Relaxed structures from a DFT study of P substituting for Si at the coincidence interface of tetragonal MoSi2(110) with Si-terminated 3C-SiC(111)

They can include metastable forms and reference structures, such as a clean host or a free molecule. Learned potentials proposed many of the starting structures, and made any amorphous part.

A periodic cell (C36Mo24PSi83), relaxed in r2SCAN with the first 30 atoms held:
144
Lattice="9.0347 0 0 4.4959 7.8367 0 -0.4958 0.0552 24.0466" pbc="T T T"
Si 1.462 2.623 20.817
Si 4.448 2.596 20.824
Si 2.939 5.212 20.77
Si 4.48 7.847 20.835
Si 7.48 7.832 20.814
Si 10.461 7.825 20.773
Si 7.458 2.603 20.939
Si 5.952 5.205 20.933
Si 8.965 5.215 20.911
C 11.989 6.964 21.324
C 2.941 1.724 21.387
C 5.919 1.68 21.503
C 4.384 4.33 21.497
C 7.455 4.339 21.492
C 10.521 4.354 21.494
C 8.992 6.992 21.493
C 9.02 1.738 21.565
C 5.98 6.989 21.563
Si 11.907 6.914 23.203
Si 2.877 1.684 23.277
Si 9.576 2.962 23.502
Mo 2.838 4.301 23.549
Si 7.32 6.858 23.499
Mo 5.127 0.347 23.55
Mo 0.604 0.367 23.583
Si 7.329 1.659 23.645
Si 5.136 2.99 23.623
Si 5.071 5.556 23.643
Mo 7.377 4.29 23.733
Si 9.638 5.598 23.667
Si 2.203 0.97 1.704
Si 2.231 3.59 1.735
Si 4.48 7.521 1.71
Si 8.983 7.528 1.733
Si 6.72 0.95 1.77
Mo 4.466 2.282 1.778
Mo 8.993 2.287 1.809
Si 6.733 3.595 1.827
Si 4.432 4.9 1.768
Si 8.985 4.899 1.822
Mo 6.724 6.204 1.807
Mo 11.246 6.209 1.804
Mo 1.088 0.343 4.038
Mo 5.604 0.345 4.035
Si 3.348 1.652 4.013
Si 7.874 1.654 4.03
Si 5.579 2.945 4.024
Si 10.108 2.949 4.029
Mo 3.336 4.259 4.037
Si 5.601 5.577 4.027
Si 10.13 5.581 4.026
Si 7.837 6.871 4.027
Si 12.359 6.871 4.032
Mo 7.855 4.263 4.062
Si 2.193 1.004 6.289
Si 6.725 1.008 6.289
Mo 4.465 2.316 6.274
Mo 8.989 2.313 6.295
Si 2.211 3.63 6.294
Si 6.739 3.634 6.305
Si 4.449 4.929 6.291
Si 8.972 4.927 6.303
Mo 6.711 6.244 6.294
Mo 11.233 6.241 6.282
Si 4.461 7.549 6.306
Si 8.979 7.548 6.287
Mo 5.606 0.371 8.511
Si 3.322 1.679 8.51
Si 5.596 2.994 8.514
Mo 3.319 4.303 8.509
Mo 7.854 4.298 8.54
Mo 1.062 0.371 8.586
Si 7.87 1.697 8.574
Si 10.09 2.988 8.595
Si 5.603 5.61 8.573
Si 10.121 5.611 8.566
Si 7.836 6.894 8.563
Si 12.347 6.9 8.612
Mo 4.462 2.359 10.603
Si 2.211 1.032 10.796
Si 6.7 1.042 10.767
Mo 8.985 2.426 10.836
Si 2.266 3.628 10.817
Si 6.665 3.635 10.803
Si 4.452 4.958 10.758
Mo 6.75 6.236 10.788
Mo 11.2 6.239 10.763
Si 8.974 7.639 10.763
Si 4.457 7.554 11
P 8.974 4.995 11.071
Si 4.461 2.548 13.117
Si 1.381 2.55 13.23
Si 2.912 5.205 13.205
Si 6.02 5.229 13.226
Si 7.396 7.712 13.212
Si 10.494 7.741 13.208
Si 7.539 2.575 13.251
Si 8.978 5.148 13.327
Si 4.455 7.783 13.366
C 2.936 1.669 13.8
C 5.991 1.684 13.82
C 4.466 4.317 13.799
C 7.475 4.302 13.944
C 10.485 4.287 13.917
C 8.958 6.913 13.866
C 8.979 1.677 14
C 5.941 6.917 14.006
C 11.977 6.916 13.954
Si 2.949 1.694 15.72
Si 5.983 1.702 15.745
Si 4.464 4.323 15.732
Si 7.468 4.312 15.815
Si 10.478 4.304 15.794
Si 8.959 6.926 15.777
Si 11.977 6.928 15.828
Si 8.982 1.705 15.854
Si 5.955 6.928 15.851
C 1.469 0.842 16.448
C 4.461 0.84 16.373
C 2.963 3.434 16.378
C 5.959 3.442 16.418
C 4.449 6.047 16.445
C 10.46 6.05 16.419
C 7.47 0.837 16.451
C 8.971 3.452 16.47
C 7.468 6.051 16.46
Si 4.463 0.847 18.273
Si 7.475 0.848 18.326
Si 1.466 0.853 18.315
Si 2.956 3.452 18.275
Si 5.963 3.457 18.331
Si 4.452 6.066 18.322
Si 7.462 6.055 18.348
Si 10.46 6.063 18.3
Si 8.961 3.463 18.354
C 1.444 2.597 18.942
C 4.457 2.584 18.933
C 2.938 5.192 18.901
C 4.463 7.822 18.949
C 7.462 7.804 18.94
C 10.457 7.81 18.903
C 7.463 2.573 19.009
C 5.942 5.202 19.003
C 8.975 5.204 19.002

A periodic cell (C36Mo24PSi83), relaxed in r2SCAN with the first 30 atoms held:
144
Lattice="9.0347 0 0 4.4959 7.8367 0 -0.4958 0.0552 24.0466" pbc="T T T"
Si 1.462 2.623 20.817
Si 4.448 2.596 20.824
Si 2.939 5.212 20.77
Si 4.48 7.847 20.835
Si 7.48 7.832 20.814
Si 10.461 7.825 20.773
Si 7.458 2.603 20.939
Si 5.952 5.205 20.933
Si 8.965 5.215 20.911
C 11.989 6.964 21.324
C 2.941 1.724 21.387
C 5.919 1.68 21.503
C 4.384 4.33 21.497
C 7.455 4.339 21.492
C 10.521 4.354 21.494
C 8.992 6.992 21.493
C 9.02 1.738 21.565
C 5.98 6.989 21.563
Si 11.907 6.914 23.203
Si 2.877 1.684 23.277
Si 9.576 2.962 23.502
Mo 2.838 4.301 23.549
Si 7.32 6.858 23.499
Mo 5.127 0.347 23.55
Mo 0.604 0.367 23.583
Si 7.329 1.659 23.645
Si 5.136 2.99 23.623
Si 5.071 5.556 23.643
Mo 7.377 4.29 23.733
Si 9.638 5.598 23.667
Si 2.205 0.978 1.702
Si 2.232 3.597 1.736
Si 4.48 7.527 1.71
Si 8.984 7.536 1.734
Si 6.721 0.958 1.769
Mo 4.468 2.29 1.777
Mo 8.995 2.293 1.808
Si 6.734 3.603 1.828
Si 4.433 4.908 1.767
Si 8.986 4.906 1.822
Mo 6.725 6.212 1.806
Mo 11.247 6.217 1.802
Mo 1.091 0.358 4.034
Mo 5.605 0.359 4.034
Si 3.35 1.667 4.013
Si 7.874 1.669 4.029
Si 5.582 2.961 4.023
Si 10.111 2.965 4.028
Mo 3.338 4.274 4.035
Si 5.603 5.591 4.027
Si 10.129 5.594 4.025
Si 7.839 6.886 4.027
Si 12.359 6.885 4.031
Mo 7.857 4.277 4.06
Si 2.197 1.025 6.29
Si 6.726 1.032 6.29
Mo 4.471 2.341 6.27
Mo 8.986 2.347 6.288
Si 2.213 3.654 6.294
Si 6.742 3.657 6.304
Si 4.455 4.949 6.29
Si 8.976 4.952 6.32
Mo 6.721 6.257 6.288
Mo 11.235 6.262 6.281
Si 4.465 7.571 6.286
Si 8.981 7.567 6.291
Mo 1.08 0.405 8.515
Mo 5.609 0.397 8.511
Si 3.328 1.707 8.5
Si 5.604 3.025 8.521
Mo 3.324 4.334 8.506
Si 7.877 1.714 8.568
Si 10.094 3.009 8.595
Mo 7.862 4.335 8.579
Si 5.596 5.649 8.569
Si 10.126 5.641 8.628
Si 7.829 6.927 8.577
Si 12.353 6.929 8.552
Mo 4.464 2.388 10.6
Si 2.224 1.089 10.759
Si 6.687 1.098 10.761
Mo 8.994 2.351 10.806
Si 2.237 3.682 10.814
Si 6.702 3.68 10.824
Si 4.461 4.954 10.761
Mo 6.664 6.336 10.793
Mo 11.283 6.318 10.773
Si 8.981 7.642 10.789
Si 8.984 5.028 10.966
P 4.464 7.621 11.144
Si 4.454 2.532 13.121
Si 1.376 2.525 13.219
Si 7.529 2.558 13.248
Si 2.909 5.186 13.211
Si 6.01 5.21 13.233
Si 7.394 7.691 13.209
Si 10.486 7.721 13.215
Si 8.965 5.133 13.303
Si 4.436 7.751 13.409
C 2.93 1.65 13.797
C 5.984 1.667 13.821
C 4.46 4.299 13.808
C 7.465 4.284 13.944
C 10.476 4.265 13.907
C 8.951 6.894 13.876
C 8.97 1.656 13.993
C 5.934 6.898 14.012
C 11.962 6.891 13.977
Si 2.944 1.681 15.717
Si 5.977 1.689 15.746
Si 4.459 4.309 15.738
Si 7.462 4.299 15.813
Si 10.472 4.29 15.787
Si 8.954 6.912 15.777
Si 11.966 6.909 15.842
Si 8.976 1.691 15.853
Si 5.951 6.913 15.858
C 1.464 0.83 16.447
C 4.456 0.827 16.375
C 2.956 3.421 16.379
C 5.955 3.43 16.422
C 10.45 6.033 16.425
C 7.464 0.824 16.453
C 8.966 3.438 16.466
C 4.444 6.033 16.452
C 7.463 6.037 16.462
Si 1.463 0.846 18.314
Si 4.46 0.84 18.273
Si 7.472 0.841 18.328
Si 2.952 3.445 18.274
Si 5.961 3.449 18.332
Si 7.459 6.047 18.349
Si 4.449 6.058 18.325
Si 10.455 6.054 18.303
Si 8.958 3.455 18.352
C 1.441 2.591 18.943
C 4.454 2.578 18.935
C 2.935 5.185 18.903
C 7.459 7.797 18.941
C 10.454 7.803 18.904
C 7.46 2.566 19.01
C 5.939 5.195 19.006
C 8.971 5.196 19.004
C 4.461 7.816 18.95

A periodic cell (C36Mo24PSi83), relaxed in r2SCAN with the first 30 atoms held:
144
Lattice="9.0347 0 0 4.4959 7.8367 0 -0.4958 0.0552 24.0466" pbc="T T T"
Si 1.462 2.623 20.817
Si 4.448 2.596 20.824
Si 2.939 5.212 20.77
Si 4.48 7.847 20.835
Si 7.48 7.832 20.814
Si 10.461 7.825 20.773
Si 7.458 2.603 20.939
Si 5.952 5.205 20.933
Si 8.965 5.215 20.911
C 11.989 6.964 21.324
C 2.941 1.724 21.387
C 5.919 1.68 21.503
C 4.384 4.33 21.497
C 7.455 4.339 21.492
C 10.521 4.354 21.494
C 8.992 6.992 21.493
C 9.02 1.738 21.565
C 5.98 6.989 21.563
Si 11.907 6.914 23.203
Si 2.877 1.684 23.277
Si 9.576 2.962 23.502
Mo 2.838 4.301 23.549
Si 7.32 6.858 23.499
Mo 5.127 0.347 23.55
Mo 0.604 0.367 23.583
Si 7.329 1.659 23.645
Si 5.136 2.99 23.623
Si 5.071 5.556 23.643
Mo 7.377 4.29 23.733
Si 9.638 5.598 23.667
Si 2.208 0.955 1.704
Si 2.237 3.574 1.736
Si 4.485 7.505 1.711
Si 8.991 7.512 1.735
Si 6.726 0.933 1.771
Mo 4.474 2.267 1.784
Mo 8.999 2.271 1.814
Si 6.741 3.58 1.829
Si 4.437 4.884 1.77
Si 8.989 4.882 1.824
Mo 6.729 6.19 1.813
Mo 11.251 6.192 1.811
Mo 1.1 0.312 4.048
Mo 5.616 0.316 4.046
Si 3.361 1.623 4.016
Si 7.887 1.625 4.034
Si 5.59 2.914 4.028
Si 10.12 2.919 4.034
Mo 3.347 4.228 4.048
Si 5.613 5.546 4.031
Si 10.141 5.549 4.029
Si 7.848 6.84 4.031
Si 12.368 6.84 4.036
Mo 7.866 4.233 4.071
Si 2.211 0.962 6.292
Si 6.741 0.964 6.297
Mo 4.487 2.269 6.291
Mo 9.005 2.276 6.309
Si 2.228 3.587 6.304
Si 6.759 3.59 6.307
Si 4.463 4.88 6.296
Si 8.991 4.881 6.321
Mo 6.734 6.192 6.312
Mo 11.246 6.198 6.299
Si 4.482 7.505 6.297
Si 8.998 7.502 6.284
Si 3.354 1.621 8.519
Si 5.621 2.95 8.528
Mo 3.338 4.232 8.535
Mo 1.089 0.316 8.57
Mo 5.648 0.328 8.554
Si 7.898 1.633 8.569
Si 10.109 2.913 8.624
Mo 7.887 4.233 8.597
Si 5.62 5.553 8.574
Si 10.141 5.551 8.612
Si 7.858 6.84 8.567
Si 12.381 6.832 8.576
Mo 4.513 2.28 10.622
Si 2.255 0.965 10.771
P 6.678 0.959 10.751
Si 4.466 4.885 10.756
Mo 6.725 6.208 10.789
Mo 11.261 6.211 10.753
Si 8.966 7.508 10.777
Mo 8.99 2.246 10.916
Si 2.26 3.572 10.855
Si 6.703 3.641 10.866
Si 4.513 7.433 10.925
Si 9.005 4.905 10.97
Si 4.45 2.572 13.123
Si 2.906 5.238 13.192
Si 6.008 5.259 13.221
Si 7.388 7.739 13.201
Si 10.47 7.777 13.206
Si 1.404 2.608 13.251
Si 7.489 2.641 13.266
Si 8.963 5.165 13.301
Si 4.439 7.839 13.321
C 2.929 1.693 13.804
C 5.976 1.709 13.827
C 4.456 4.344 13.795
C 10.483 4.331 13.928
C 8.946 6.936 13.856
C 11.97 6.962 13.924
C 8.964 1.741 13.955
C 7.456 4.347 13.965
C 5.915 6.961 13.978
Si 2.942 1.717 15.723
Si 5.972 1.727 15.75
Si 4.456 4.344 15.729
Si 8.973 1.741 15.839
Si 7.457 4.342 15.823
Si 10.474 4.333 15.796
Si 8.951 6.948 15.77
Si 5.94 6.957 15.833
Si 11.973 6.958 15.81
C 1.455 0.869 16.434
C 4.454 0.86 16.374
C 7.467 0.864 16.438
C 2.957 3.455 16.379
C 5.95 3.465 16.422
C 4.44 6.072 16.432
C 10.457 6.079 16.411
C 8.965 3.479 16.466
C 7.455 6.082 16.451
Si 1.458 0.868 18.309
Si 4.458 0.86 18.274
Si 7.474 0.864 18.322
Si 2.953 3.465 18.276
Si 5.958 3.471 18.333
Si 4.447 6.08 18.315
Si 7.455 6.072 18.344
Si 10.458 6.079 18.296
Si 8.957 3.478 18.353
C 1.44 2.61 18.94
C 4.453 2.595 18.934
C 2.935 5.205 18.897
C 4.459 7.834 18.944
C 7.456 7.819 18.936
C 10.455 7.824 18.899
C 7.46 2.585 19.006
C 5.937 5.215 18.999
C 8.97 5.219 18.995

A periodic cell (C36Mo24PSi83), relaxed in r2SCAN with the first 30 atoms held:
144
Lattice="9.0347 0 0 4.4959 7.8367 0 -0.4958 0.0552 24.0466" pbc="T T T"
Si 1.462 2.623 20.817
Si 4.448 2.596 20.824
Si 2.939 5.212 20.77
Si 4.48 7.847 20.835
Si 7.48 7.832 20.814
Si 10.461 7.825 20.773
Si 7.458 2.603 20.939
Si 5.952 5.205 20.933
Si 8.965 5.215 20.911
C 11.989 6.964 21.324
C 2.941 1.724 21.387
C 5.919 1.68 21.503
C 4.384 4.33 21.497
C 7.455 4.339 21.492
C 10.521 4.354 21.494
C 8.992 6.992 21.493
C 9.02 1.738 21.565
C 5.98 6.989 21.563
Si 11.907 6.914 23.203
Si 2.877 1.684 23.277
Si 9.576 2.962 23.502
Mo 2.838 4.301 23.549
Si 7.32 6.858 23.499
Mo 5.127 0.347 23.55
Mo 0.604 0.367 23.583
Si 7.329 1.659 23.645
Si 5.136 2.99 23.623
Si 5.071 5.556 23.643
Mo 7.377 4.29 23.733
Si 9.638 5.598 23.667
Si 2.203 0.958 1.704
Si 2.232 3.578 1.735
Si 4.48 7.509 1.71
Si 8.985 7.516 1.734
Si 6.721 0.938 1.77
Mo 4.468 2.271 1.783
Mo 8.994 2.274 1.813
Si 6.736 3.584 1.827
Si 4.432 4.888 1.769
Si 8.984 4.886 1.824
Mo 6.724 6.193 1.813
Mo 11.246 6.196 1.81
Mo 1.09 0.32 4.048
Mo 5.606 0.322 4.043
Si 3.351 1.631 4.016
Si 7.876 1.632 4.032
Si 5.581 2.922 4.025
Si 10.109 2.926 4.032
Mo 3.337 4.236 4.045
Si 5.603 5.553 4.03
Si 10.131 5.557 4.028
Si 7.837 6.848 4.029
Si 12.358 6.847 4.034
Mo 7.857 4.24 4.072
Si 2.194 0.97 6.29
Si 6.726 0.975 6.294
Mo 4.471 2.284 6.283
Mo 8.991 2.281 6.313
Si 2.214 3.598 6.298
Si 6.742 3.599 6.31
Si 4.45 4.891 6.296
Si 8.975 4.891 6.317
Mo 6.716 6.206 6.311
Mo 11.235 6.206 6.296
Si 4.464 7.513 6.291
Si 8.984 7.513 6.286
Mo 5.608 0.335 8.52
Si 3.333 1.639 8.491
Si 5.598 2.948 8.544
Mo 3.324 4.25 8.523
Mo 1.083 0.336 8.604
Si 7.877 1.648 8.576
Si 10.094 2.942 8.613
Mo 7.864 4.247 8.598
Si 5.604 5.566 8.57
Si 10.123 5.563 8.607
Si 7.853 6.843 8.561
Si 12.351 6.854 8.588
Mo 4.441 2.301 10.623
P 2.209 0.958 10.755
Si 6.683 0.987 10.756
Si 4.464 4.9 10.753
Mo 11.238 6.211 10.755
Mo 6.715 6.256 10.789
Si 8.997 7.535 10.789
Mo 9.041 2.265 10.895
Si 2.248 3.639 10.869
Si 6.684 3.593 10.852
Si 4.431 7.452 10.944
Si 8.982 4.925 10.963
Si 4.458 2.567 13.122
Si 1.419 2.606 13.245
Si 2.914 5.234 13.198
Si 6.015 5.255 13.219
Si 7.424 7.737 13.207
Si 10.495 7.768 13.202
Si 7.507 2.627 13.27
Si 8.971 5.164 13.302
Si 4.462 7.831 13.331
C 2.942 1.687 13.804
C 5.988 1.707 13.827
C 4.465 4.341 13.795
C 10.49 4.327 13.931
C 8.969 6.929 13.867
C 11.991 6.955 13.933
C 8.982 1.733 13.958
C 7.463 4.339 13.959
C 5.943 6.957 13.976
Si 2.952 1.714 15.722
Si 4.465 4.342 15.73
Si 5.982 1.723 15.751
Si 8.983 1.737 15.839
Si 7.465 4.337 15.82
Si 10.482 4.33 15.798
Si 8.965 6.944 15.774
Si 5.955 6.954 15.834
Si 11.985 6.953 15.813
C 1.465 0.866 16.435
C 4.463 0.857 16.375
C 7.476 0.86 16.44
C 2.965 3.452 16.379
C 5.958 3.462 16.422
C 4.453 6.069 16.433
C 10.469 6.075 16.416
C 8.972 3.476 16.466
C 7.466 6.076 16.452
Si 1.464 0.866 18.31
Si 4.464 0.859 18.274
Si 7.479 0.862 18.322
Si 2.958 3.464 18.275
Si 5.963 3.469 18.333
Si 4.454 6.078 18.316
Si 7.461 6.069 18.345
Si 10.464 6.077 18.298
Si 8.962 3.476 18.353
C 1.444 2.608 18.94
C 4.457 2.594 18.934
C 2.941 5.203 18.898
C 4.464 7.832 18.945
C 7.461 7.816 18.936
C 10.46 7.823 18.901
C 7.464 2.584 19.006
C 5.943 5.213 18.999
C 8.976 5.217 18.996

A periodic cell (C36Mo24PSi83), relaxed in r2SCAN with the first 30 atoms held:
144
Lattice="9.0347 0 0 4.4959 7.8367 0 -0.4958 0.0552 24.0466" pbc="T T T"
Si 1.462 2.623 20.817
Si 4.448 2.596 20.824
Si 2.939 5.212 20.77
Si 4.48 7.847 20.835
Si 7.48 7.832 20.814
Si 10.461 7.825 20.773
Si 7.458 2.603 20.939
Si 5.952 5.205 20.933
Si 8.965 5.215 20.911
C 11.989 6.964 21.324
C 2.941 1.724 21.387
C 5.919 1.68 21.503
C 4.384 4.33 21.497
C 7.455 4.339 21.492
C 10.521 4.354 21.494
C 8.992 6.992 21.493
C 9.02 1.738 21.565
C 5.98 6.989 21.563
Si 11.907 6.914 23.203
Si 2.877 1.684 23.277
Si 9.576 2.962 23.502
Mo 2.838 4.301 23.549
Si 7.32 6.858 23.499
Mo 5.127 0.347 23.55
Mo 0.604 0.367 23.583
Si 7.329 1.659 23.645
Si 5.136 2.99 23.623
Si 5.071 5.556 23.643
Mo 7.377 4.29 23.733
Si 9.638 5.598 23.667
Si 2.205 0.952 1.705
Si 2.234 3.571 1.735
Si 4.483 7.503 1.71
Si 8.988 7.509 1.734
Si 6.724 0.93 1.771
Mo 4.471 2.264 1.784
Mo 8.996 2.267 1.814
Si 6.739 3.577 1.827
Si 4.434 4.881 1.77
Si 8.987 4.879 1.824
Mo 6.726 6.187 1.814
Mo 11.248 6.189 1.812
Mo 1.094 0.307 4.05
Mo 5.61 0.31 4.046
Si 3.357 1.618 4.015
Si 7.882 1.619 4.032
Si 5.585 2.909 4.027
Si 10.113 2.912 4.034
Mo 3.342 4.222 4.049
Si 5.607 5.54 4.029
Si 10.136 5.544 4.029
Si 7.842 6.834 4.031
Si 12.363 6.834 4.035
Mo 7.862 4.226 4.072
Si 2.202 0.95 6.287
Si 6.735 0.956 6.287
Mo 4.48 2.262 6.293
Mo 8.995 2.267 6.318
Si 2.221 3.579 6.302
Si 6.748 3.582 6.309
Si 4.455 4.872 6.298
Si 8.98 4.871 6.316
Mo 6.723 6.181 6.309
Mo 11.241 6.189 6.299
Si 4.473 7.494 6.301
Si 8.993 7.494 6.288
Si 3.33 1.618 8.506
Si 5.61 2.921 8.54
Mo 3.332 4.224 8.538
Si 7.849 6.827 8.546
Mo 1.082 0.299 8.573
Mo 5.606 0.297 8.551
Si 7.891 1.622 8.582
Si 10.103 2.899 8.628
Mo 7.874 4.225 8.606
Si 5.611 5.544 8.576
Si 10.135 5.526 8.592
Si 12.36 6.832 8.591
Mo 4.483 2.256 10.621
P 9.006 7.529 10.722
Si 2.238 0.966 10.785
Si 6.729 0.978 10.772
Si 4.476 4.878 10.756
Mo 6.743 6.214 10.796
Mo 11.238 6.198 10.754
Mo 9.015 2.242 10.922
Si 2.268 3.575 10.857
Si 6.7 3.587 10.863
Si 4.486 7.435 10.91
Si 9.009 4.848 10.961
Si 4.458 2.586 13.126
Si 2.909 5.249 13.194
Si 6.021 5.271 13.22
Si 7.396 7.762 13.197
Si 10.502 7.792 13.199
Si 1.411 2.623 13.255
Si 7.508 2.648 13.274
Si 8.968 5.19 13.283
Si 4.458 7.849 13.333
C 2.938 1.711 13.81
C 5.987 1.726 13.827
C 4.465 4.357 13.79
C 8.961 6.961 13.837
C 10.483 4.348 13.927
C 11.99 6.971 13.93
C 8.978 1.749 13.964
C 7.469 4.359 13.961
C 5.933 6.971 13.981
Si 2.95 1.727 15.726
Si 4.463 4.353 15.729
Si 5.98 1.735 15.752
Si 8.981 1.748 15.844
Si 7.467 4.35 15.821
Si 10.478 4.343 15.795
Si 5.95 6.965 15.835
Si 8.961 6.96 15.757
Si 11.984 6.965 15.812
C 1.463 0.876 16.436
C 4.461 0.868 16.372
C 7.474 0.871 16.44
C 2.962 3.465 16.377
C 5.958 3.474 16.419
C 4.45 6.079 16.434
C 7.466 6.09 16.447
C 10.464 6.09 16.407
C 8.972 3.487 16.467
Si 1.463 0.873 18.311
Si 4.463 0.865 18.273
Si 7.477 0.868 18.323
Si 2.956 3.471 18.275
Si 5.963 3.476 18.332
Si 4.452 6.084 18.316
Si 7.461 6.077 18.342
Si 10.462 6.085 18.294
Si 8.961 3.482 18.354
C 1.444 2.614 18.94
C 4.456 2.6 18.932
C 2.938 5.209 18.896
C 4.463 7.838 18.944
C 7.46 7.822 18.935
C 10.459 7.828 18.899
C 7.463 2.59 19.005
C 5.942 5.22 18.997
C 8.975 5.223 18.994

A periodic cell (C36Mo24PSi83), relaxed in r2SCAN with the first 30 atoms held:
144
Lattice="9.0347 0 0 4.4959 7.8367 0 -0.4958 0.0552 24.0466" pbc="T T T"
Si 1.462 2.623 20.817
Si 4.448 2.596 20.824
Si 2.939 5.212 20.77
Si 4.48 7.847 20.835
Si 7.48 7.832 20.814
Si 10.461 7.825 20.773
Si 7.458 2.603 20.939
Si 5.952 5.205 20.933
Si 8.965 5.215 20.911
C 11.989 6.964 21.324
C 2.941 1.724 21.387
C 5.919 1.68 21.503
C 4.384 4.33 21.497
C 7.455 4.339 21.492
C 10.521 4.354 21.494
C 8.992 6.992 21.493
C 9.02 1.738 21.565
C 5.98 6.989 21.563
Si 11.907 6.914 23.203
Si 2.877 1.684 23.277
Si 9.576 2.962 23.502
Mo 2.838 4.301 23.549
Si 7.32 6.858 23.499
Mo 5.127 0.347 23.55
Mo 0.604 0.367 23.583
Si 7.329 1.659 23.645
Si 5.136 2.99 23.623
Si 5.071 5.556 23.643
Mo 7.377 4.29 23.733
Si 9.638 5.598 23.667
Si 2.202 0.969 1.704
Si 2.23 3.589 1.735
Si 4.479 7.519 1.71
Si 8.983 7.527 1.734
Si 6.719 0.948 1.77
Mo 4.466 2.281 1.78
Mo 8.993 2.285 1.81
Si 6.733 3.594 1.827
Si 4.431 4.899 1.769
Si 8.984 4.897 1.823
Mo 6.723 6.203 1.809
Mo 11.245 6.207 1.806
Mo 1.087 0.34 4.041
Mo 5.602 0.343 4.039
Si 3.348 1.65 4.014
Si 7.872 1.651 4.03
Si 5.578 2.942 4.024
Si 10.106 2.947 4.031
Mo 3.335 4.256 4.041
Si 5.6 5.574 4.028
Si 10.128 5.578 4.028
Si 7.835 6.868 4.029
Si 12.356 6.868 4.034
Mo 7.854 4.261 4.065
Si 2.19 0.999 6.286
Si 6.722 1.004 6.294
Mo 4.465 2.315 6.28
Mo 8.982 2.314 6.296
Si 2.211 3.629 6.298
Si 6.736 3.628 6.304
Si 4.448 4.924 6.287
Si 8.97 4.923 6.312
Mo 6.713 6.234 6.301
Mo 11.232 6.236 6.289
Si 4.459 7.545 6.303
Si 8.979 7.544 6.291
Mo 5.604 0.374 8.526
Si 3.321 1.661 8.504
Si 5.591 2.993 8.531
Mo 3.304 4.286 8.53
Mo 1.061 0.369 8.561
Si 7.869 1.686 8.576
Si 10.089 2.975 8.581
Mo 7.859 4.292 8.571
Si 5.597 5.607 8.571
Si 10.109 5.612 8.592
Si 7.832 6.894 8.572
Si 12.352 6.893 8.605
Mo 4.428 2.383 10.612
Si 2.215 0.998 10.8
Si 6.697 1.04 10.775
Mo 9.028 2.366 10.841
Si 6.701 3.643 10.83
P 2.258 3.654 10.773
Si 4.495 4.977 10.769
Mo 11.245 6.215 10.76
Mo 6.712 6.262 10.786
Si 8.983 7.606 10.777
Si 8.943 5.009 10.959
Si 4.458 7.562 10.982
Si 4.47 2.545 13.129
Si 1.386 2.547 13.223
Si 2.921 5.212 13.206
Si 6.026 5.232 13.225
Si 7.405 7.706 13.208
Si 10.492 7.745 13.214
Si 7.543 2.587 13.259
Si 8.984 5.142 13.294
Si 4.459 7.795 13.364
C 2.941 1.666 13.794
C 5.998 1.687 13.823
C 4.471 4.318 13.795
C 7.477 4.308 13.949
C 10.496 4.284 13.907
C 8.964 6.907 13.866
C 11.982 6.924 13.95
C 8.982 1.687 14.004
C 5.942 6.922 14.002
Si 2.951 1.695 15.718
Si 5.986 1.704 15.749
Si 4.466 4.324 15.732
Si 7.471 4.316 15.814
Si 10.483 4.304 15.784
Si 5.958 6.931 15.849
Si 8.962 6.925 15.772
Si 11.98 6.932 15.826
Si 8.984 1.711 15.857
C 1.471 0.845 16.447
C 4.464 0.84 16.372
C 2.966 3.434 16.377
C 5.962 3.445 16.419
C 4.452 6.049 16.442
C 10.464 6.051 16.415
C 7.473 0.839 16.453
C 8.975 3.457 16.469
C 7.47 6.054 16.459
Si 4.464 0.848 18.272
Si 7.477 0.85 18.328
Si 1.467 0.855 18.314
Si 2.958 3.453 18.274
Si 5.965 3.458 18.331
Si 4.453 6.067 18.321
Si 7.463 6.057 18.347
Si 10.462 6.064 18.297
Si 8.963 3.466 18.353
C 1.445 2.599 18.942
C 4.458 2.585 18.933
C 2.94 5.193 18.9
C 4.465 7.823 18.948
C 7.463 7.805 18.94
C 10.458 7.811 18.903
C 7.465 2.574 19.008
C 5.943 5.203 19.002
C 8.976 5.206 19.001
